Relaxed crystal structures

Rb3GdBr6 (C2), relaxed in r2SCAN+rVV10:
{"group": "C2", "cell": {"a": 8.382, "b": 13.874, "c": 7.949, "beta": 110.99}, "sites": [["Rb", "2a", 0, 0, 0], ["Rb", "2a", 0, 0.3196, 0], ["Rb", "2b", 0, 0.8457, 0.5], ["Gd", "2a", 0, 0.6556, 0], ["Br", "4c", 0.1944, 0.6588, 0.7731], ["Br", "4c", 0.2142, 0.8013, 0.2166], ["Br", "4c", 0.2212, 0.5128, 0.2204]]}

Rb3GdF6 (P21/c), relaxed in r2SCAN+rVV10:
{"group": "P2_1/n", "cell": {"a": 6.538, "b": 6.851, "c": 9.247, "beta": 91.6}, "sites": [["Gd", "2a", 0, 0, 0], ["Rb", "2d", 0, 0, 0.5], ["Rb", "4e", 0.5204, 0.9445, 0.2447], ["F", "4e", 0.1178, 0.06, 0.2224], ["F", "4e", 0.7264, 0.176, 0.0481], ["F", "4e", 0.1693, 0.2619, 0.9262]]}

Rb2NaGdF6 (I4/m), relaxed in r2SCAN+rVV10:
{"group": "I4/m", "cell": {"a": 6.203, "c": 8.937}, "sites": [["Gd", "2a", 0, 0, 0], ["Na", "2b", 0, 0, 0.5], ["Rb", "4d", 0, 0.5, 0.25], ["F", "4e", 0, 0, 0.2469], ["F", "8h", 0.2057, 0.2893, 0]]}

Rb2NaGdF6 (I4/m), relaxed in r2SCAN:
{"group": "I4/m", "cell": {"a": 6.254, "c": 8.998}, "sites": [["Gd", "2a", 0, 0, 0], ["Na", "2b", 0, 0, 0.5], ["Rb", "4d", 0, 0.5, 0.25], ["F", "4e", 0, 0, 0.2458], ["F", "8h", 0.2054, 0.2872, 0]]}

RbGd(CO3)2 (C2/c), relaxed in r2SCAN+rVV10:
{"group": "C2/c", "cell": {"a": 8.757, "b": 9.475, "c": 7.025, "beta": 110.93}, "sites": [["Gd", "4e", 0, 0.0998, 0.25], ["Rb", "4e", 0, 0.6146, 0.25], ["C", "8f", 0.228, 0.8796, 0.2552], ["O", "8f", 0.0857, 0.881, 0.1077], ["O", "8f", 0.2578, -0.0177, 0.3823], ["O", "8f", 0.3292, 0.7803, 0.2739]]}

RbGd3O4F2 (P-3m1), relaxed in r2SCAN+rVV10:
{"group": "P-3m1", "cell": {"a": 3.819, "c": 12.483}, "sites": [["Gd", "1a", 0, 0, 0], ["Gd", "2d", "1/3", "2/3", 0.2393], ["Rb", "1b", 0, 0, 0.5], ["O", "2d", "1/3", "2/3", 0.0703], ["O", "2c", 0, 0, 0.2172], ["F", "2d", "2/3", "1/3", 0.3687]]}

RbGd3O4F2 (P-3), relaxed in r2SCAN+rVV10:
{"group": "P-3", "cell": {"a": 6.566, "c": 12.763}, "sites": [["Rb", "1a", 0, 0, 0], ["Rb", "2d", "1/3", "2/3", 0.0194], ["Gd", "1b", 0, 0, 0.5], ["Gd", "2d", "1/3", "2/3", 0.5129], ["Gd", "6g", 0.0033, 0.3355, 0.7402], ["O", "2c", 0, 0, 0.2822], ["O", "2d", "1/3", "2/3", 0.2448], ["O", "2d", "1/3", "2/3", 0.6995], ["O", "6g", 0.0245, 0.678, 0.427], ["F", "6g", 0.0522, 0.6969, 0.8691]]}

RbGd3O4F2 (P-3m1), relaxed in r2SCAN+rVV10:
{"group": "P-3m1", "cell": {"a": 3.766, "c": 12.543}, "sites": [["Gd", "1a", 0, 0, 0], ["Gd", "2d", "1/3", "2/3", 0.2547], ["Rb", "1b", 0, 0, 0.5], ["O", "2d", "1/3", "2/3", 0.0787], ["F", "2c", 0, 0, 0.1979], ["O", "2d", "2/3", "1/3", 0.3373]]}

RbGd3O4F2 (P21/m), relaxed in r2SCAN+rVV10:
{"group": "P2_1/m", "cell": {"a": 6.713, "b": 3.697, "c": 12.811, "beta": 91.95}, "sites": [["Rb", "2e", 0.2399, 0.25, 0.0174], ["Gd", "2e", 0.261, 0.25, 0.5154], ["Gd", "2e", 0.5765, 0.25, 0.2521], ["Gd", "2e", 0.0708, 0.75, 0.2652], ["O", "2e", 0.2433, 0.25, 0.2446], ["O", "2e", 0.2502, 0.25, 0.7015], ["O", "2e", 0.5512, 0.25, 0.4209], ["O", "2e", 0.1024, 0.75, 0.4306], ["F", "2e", 0.5212, 0.25, 0.8757], ["F", "2e", 0.1227, 0.75, 0.8639]]}

RbGd3O4F2 (P21/m), relaxed in HSE06:
{"group": "P2_1/m", "cell": {"a": 6.714, "b": 3.728, "c": 12.999, "beta": 91.51}, "sites": [["Rb", "2e", 0.2434, 0.25, 0.0185], ["Gd", "2e", 0.2619, 0.25, 0.516], ["Gd", "2e", 0.5791, 0.25, 0.2545], ["Gd", "2e", 0.0753, 0.75, 0.2691], ["O", "2e", 0.2441, 0.25, 0.2472], ["O", "2e", 0.2481, 0.25, 0.7002], ["O", "2e", 0.5524, 0.25, 0.4213], ["O", "2e", 0.1049, 0.75, 0.4317], ["F", "2e", 0.5197, 0.25, 0.8725], ["F", "2e", 0.1246, 0.75, 0.8655]]}

RbGd3N2F4 (P-3m1), relaxed in r2SCAN+rVV10:
{"group": "P-3m1", "cell": {"a": 3.72, "c": 13.255}, "sites": [["Gd", "1a", 0, 0, 0], ["N", "2d", "1/3", "2/3", 0.1046], ["Gd", "2d", "2/3", "1/3", 0.2097], ["F", "2c", 0, 0, 0.2635], ["F", "2d", "2/3", "1/3", 0.376], ["Rb", "1b", 0, 0, 0.5]]}
